Relaxed structures from a DFT study of GaMe3 adsorbed on Si(111), with one Cl on each top Si atom

They can include metastable forms and reference structures, such as a clean host or a free molecule. Learned potentials proposed many of the starting structures, and made any amorphous part.

A slab (C3Cl9GaH18Si54), relaxed in r2SCAN+rVV10 with the first 27 atoms held:
85
Lattice="11.531 0 0 -5.7655 9.9862 0 0 0 32" pbc="T T F"
H 1.921 1.11 5
H 5.765 1.11 5
H 9.609 1.11 5
H 0 4.439 5
H 3.843 4.439 5
H 7.687 4.439 5
H -1.922 7.767 5
H 1.921 7.767 5
H 5.765 7.767 5
Si 1.922 1.11 6.495
Si 5.766 1.11 6.495
Si 9.609 1.11 6.495
Si 0 4.438 6.495
Si 3.844 4.438 6.495
Si 7.687 4.438 6.495
Si -1.922 7.767 6.495
Si 1.922 7.767 6.495
Si 5.766 7.767 6.495
Si 0 0 7.28
Si 3.844 0 7.28
Si 7.687 0 7.28
Si -1.922 3.329 7.28
Si 1.922 3.329 7.28
Si 5.766 3.329 7.28
Si -3.844 6.657 7.28
Si 0 6.657 7.28
Si 3.844 6.657 7.28
Si 0 0 9.628
Si 3.845 0 9.629
Si 7.687 0.001 9.628
Si -1.922 3.329 9.629
Si 1.923 3.329 9.628
Si 5.766 3.329 9.629
Si -3.844 6.656 9.628
Si 0 6.657 9.629
Si 3.844 6.657 9.628
Si 0.001 2.219 10.412
Si 3.845 2.219 10.416
Si 7.688 2.219 10.416
Si -1.921 5.548 10.416
Si 1.922 5.548 10.417
Si 5.766 5.547 10.416
Si -3.843 8.875 10.412
Si 0.001 8.876 10.417
Si 3.844 8.876 10.412
Si 0.002 2.221 12.766
Si 3.846 2.219 12.772
Si 7.687 2.22 12.772
Si -1.921 5.548 12.772
Si 1.922 5.548 12.773
Si 5.766 5.546 12.772
Si -3.841 8.875 12.767
Si 0.001 8.876 12.773
Si 3.842 8.876 12.765
Si 1.922 1.107 13.533
Si 5.767 1.108 13.544
Si 9.612 1.109 13.531
Si 0.001 4.438 13.543
Si 3.844 4.438 13.544
Si 7.689 4.439 13.544
Si -1.92 7.767 13.544
Si 1.923 7.767 13.544
Si 5.765 7.768 13.532
Cl 1.922 1.096 15.598
Cl 5.77 1.107 15.606
Cl 9.622 1.114 15.596
Cl -0.003 4.428 15.604
Cl 3.843 4.436 15.606
Cl 7.69 4.44 15.606
Cl -1.925 7.774 15.605
Cl 1.936 7.77 15.605
Cl 5.754 7.773 15.596
H -3.952 8.363 17.918
H 0.57 2.501 17.968
H 3.308 9.348 18.013
H -1.165 2.387 18.32
H 4.295 7.905 18.315
H -3.209 9.893 18.418
Ga -0.03 0.063 18.531
C -0.177 2.02 18.601
C 4.118 8.937 18.618
C -4.027 9.2 18.615
H 0.018 2.344 19.629
H -3.885 8.789 19.62
H 3.768 8.922 19.655

A slab (C3Cl9GaH18Si54), relaxed in r2SCAN+rVV10 with the first 27 atoms held:
85
Lattice="11.531 0 0 -5.7655 9.9862 0 0 0 32" pbc="T T F"
H 1.921 1.11 5
H 5.765 1.11 5
H 9.609 1.11 5
H 0 4.439 5
H 3.843 4.439 5
H 7.687 4.439 5
H -1.922 7.767 5
H 1.921 7.767 5
H 5.765 7.767 5
Si 1.922 1.11 6.495
Si 5.766 1.11 6.495
Si 9.609 1.11 6.495
Si 0 4.438 6.495
Si 3.844 4.438 6.495
Si 7.687 4.438 6.495
Si -1.922 7.767 6.495
Si 1.922 7.767 6.495
Si 5.766 7.767 6.495
Si 0 0 7.28
Si 3.844 0 7.28
Si 7.687 0 7.28
Si -1.922 3.329 7.28
Si 1.922 3.329 7.28
Si 5.766 3.329 7.28
Si -3.844 6.657 7.28
Si 0 6.657 7.28
Si 3.844 6.657 7.28
Si 0 0 9.629
Si 3.843 0 9.629
Si 7.688 0 9.629
Si -1.922 3.328 9.629
Si 1.922 3.327 9.629
Si 5.766 3.329 9.629
Si -3.845 6.657 9.629
Si 0 6.657 9.628
Si 3.845 6.657 9.629
Si 0.001 2.218 10.416
Si 3.845 2.219 10.417
Si 7.688 2.218 10.418
Si -1.922 5.547 10.412
Si 1.923 5.547 10.412
Si 5.766 5.547 10.418
Si -3.844 8.877 10.416
Si 0.001 8.877 10.412
Si 3.845 8.876 10.416
Si 0 2.217 12.772
Si 3.845 2.219 12.774
Si 7.687 2.219 12.774
Si -1.924 5.546 12.766
Si 1.924 5.545 12.766
Si 5.766 5.546 12.774
Si -3.845 8.877 12.771
Si 0.001 8.878 12.765
Si 3.846 8.877 12.772
Si 1.924 1.11 13.544
Si 5.766 1.107 13.546
Si 9.609 1.109 13.545
Si 0 4.439 13.532
Si 3.845 4.437 13.545
Si 7.689 4.437 13.545
Si -1.92 7.766 13.531
Si 1.922 7.764 13.531
Si 5.767 7.765 13.544
Cl 1.925 1.11 15.607
Cl 5.765 1.093 15.607
Cl 9.61 1.109 15.607
Cl -0.008 4.444 15.597
Cl 3.836 4.444 15.606
Cl 7.702 4.44 15.606
Cl -1.912 7.767 15.596
Cl 1.919 7.756 15.595
Cl 5.771 7.764 15.607
H -2.412 5.993 17.991
H 1.764 4.743 18.07
H 0.784 9.041 18.105
H 2.591 6.305 18.224
H -0.984 8.969 18.237
H -1.488 4.516 18.321
Ga 0.035 6.604 18.526
C -1.625 5.559 18.61
C 1.773 5.693 18.605
C -0.048 8.564 18.625
H -1.988 5.572 19.643
H 1.993 5.469 19.654
H 0.022 8.854 19.679

A slab (C3Cl9GaH18Si54), relaxed in r2SCAN+rVV10 with the first 27 atoms held:
85
Lattice="11.531 0 0 -5.7655 9.9862 0 0 0 32" pbc="T T F"
H 1.921 1.11 5
H 5.765 1.11 5
H 9.609 1.11 5
H 0 4.439 5
H 3.843 4.439 5
H 7.687 4.439 5
H -1.922 7.767 5
H 1.921 7.767 5
H 5.765 7.767 5
Si 1.922 1.11 6.495
Si 5.766 1.11 6.495
Si 9.609 1.11 6.495
Si 0 4.438 6.495
Si 3.844 4.438 6.495
Si 7.687 4.438 6.495
Si -1.922 7.767 6.495
Si 1.922 7.767 6.495
Si 5.766 7.767 6.495
Si 0 0 7.28
Si 3.844 0 7.28
Si 7.687 0 7.28
Si -1.922 3.329 7.28
Si 1.922 3.329 7.28
Si 5.766 3.329 7.28
Si -3.844 6.657 7.28
Si 0 6.657 7.28
Si 3.844 6.657 7.28
Si 3.845 -0.001 9.628
Si -1.922 3.329 9.628
Si 1.923 3.329 9.628
Si 5.767 3.329 9.628
Si -3.844 6.656 9.628
Si 0 6.657 9.629
Si 3.845 6.656 9.629
Si -5.765 9.985 9.628
Si 1.922 9.985 9.629
Si 0.001 2.219 10.41
Si 3.846 2.219 10.414
Si 7.688 2.218 10.416
Si -1.922 5.548 10.415
Si 1.923 5.547 10.415
Si 5.766 5.546 10.418
Si -3.842 8.875 10.413
Si 0.001 8.875 10.417
Si 3.844 8.875 10.415
Si -0.002 2.219 12.763
Si 3.846 2.219 12.768
Si 7.687 2.218 12.771
Si -1.925 5.548 12.771
Si 1.924 5.546 12.77
Si 5.765 5.545 12.775
Si -3.844 8.873 12.767
Si 0.001 8.875 12.774
Si 3.844 8.873 12.77
Si 1.921 1.109 13.526
Si 5.766 1.108 13.544
Si 9.611 1.107 13.535
Si 0 4.438 13.532
Si 3.843 4.435 13.546
Si 7.688 4.436 13.546
Si -1.922 7.767 13.543
Si 1.923 7.765 13.543
Si 5.767 7.764 13.542
Cl 1.921 1.115 15.59
Cl 5.77 1.111 15.605
Cl 9.617 1.113 15.6
Cl 0.005 4.434 15.597
Cl 3.834 4.424 15.607
Cl 7.695 4.431 15.606
Cl -1.924 7.768 15.605
Cl 1.931 7.761 15.605
Cl 5.776 7.774 15.602
H -1.775 3.536 17.838
H 1.592 4.014 18.126
H -4.611 9.597 18.102
H 2.605 2.562 18.238
H 5.15 9.478 18.163
Ga 0.109 1.937 18.543
H 9.053 2.078 18.555
C 9.874 2.793 18.629
C 1.72 3.058 18.638
C -5.508 9.967 18.6
H -1.752 3.324 19.581
H -5.452 9.654 19.648
H 1.918 3.283 19.691

A slab (C3Cl9GaH18Si54), relaxed in r2SCAN+rVV10 with the first 27 atoms held:
85
Lattice="11.531 0 0 -5.7655 9.9862 0 0 0 32" pbc="T T F"
H 1.921 1.11 5
H 5.765 1.11 5
H 9.609 1.11 5
H 0 4.439 5
H 3.843 4.439 5
H 7.687 4.439 5
H -1.922 7.767 5
H 1.921 7.767 5
H 5.765 7.767 5
Si 1.922 1.11 6.495
Si 5.766 1.11 6.495
Si 9.609 1.11 6.495
Si 0 4.438 6.495
Si 3.844 4.438 6.495
Si 7.687 4.438 6.495
Si -1.922 7.767 6.495
Si 1.922 7.767 6.495
Si 5.766 7.767 6.495
Si 0 0 7.28
Si 3.844 0 7.28
Si 7.687 0 7.28
Si -1.922 3.329 7.28
Si 1.922 3.329 7.28
Si 5.766 3.329 7.28
Si -3.844 6.657 7.28
Si 0 6.657 7.28
Si 3.844 6.657 7.28
Si 3.844 0.001 9.629
Si 7.688 0.001 9.629
Si -1.922 3.328 9.629
Si 1.923 3.328 9.628
Si 5.766 3.329 9.629
Si -3.845 6.657 9.629
Si 0 6.658 9.629
Si 3.845 6.658 9.629
Si -5.764 9.984 9.628
Si 0.001 2.217 10.412
Si 3.845 2.22 10.417
Si 7.688 2.219 10.418
Si -1.922 5.548 10.413
Si 1.923 5.547 10.413
Si 5.766 5.547 10.418
Si -3.841 8.875 10.418
Si 0.001 8.877 10.415
Si 3.845 8.877 10.416
Si 0.003 2.214 12.765
Si 3.845 2.22 12.773
Si 7.689 2.22 12.774
Si 5.766 5.548 12.775
Si -1.925 5.55 12.768
Si 1.927 5.552 12.768
Si -3.842 8.876 12.774
Si 0.001 8.879 12.77
Si 3.847 8.879 12.772
Si 1.925 1.109 13.543
Si 5.767 1.11 13.545
Si 9.611 1.111 13.545
Si 0.002 4.437 13.517
Si 3.844 4.439 13.546
Si 7.688 4.438 13.546
Si -1.918 7.767 13.545
Si 1.924 7.77 13.538
Si 5.767 7.767 13.546
Cl 1.925 1.114 15.603
Cl 5.767 1.108 15.606
Cl 9.614 1.108 15.607
Cl -0.026 4.396 15.588
Cl 3.828 4.444 15.609
Cl 7.694 4.442 15.606
Cl -1.908 7.759 15.607
Cl 1.92 7.759 15.598
Cl 5.767 7.767 15.607
H 2.219 3.125 18.084
H -2.004 5.659 18.053
H 0.678 2.266 18.272
H -2.038 3.897 18.26
H 2.331 6.399 18.32
H 0.813 7.318 18.404
C -1.618 4.827 18.646
C 1.295 3.076 18.664
Ga 0.345 4.794 18.654
C 1.359 6.466 18.811
H 1.571 2.818 19.691
H -1.986 4.96 19.669
H 1.545 6.671 19.869
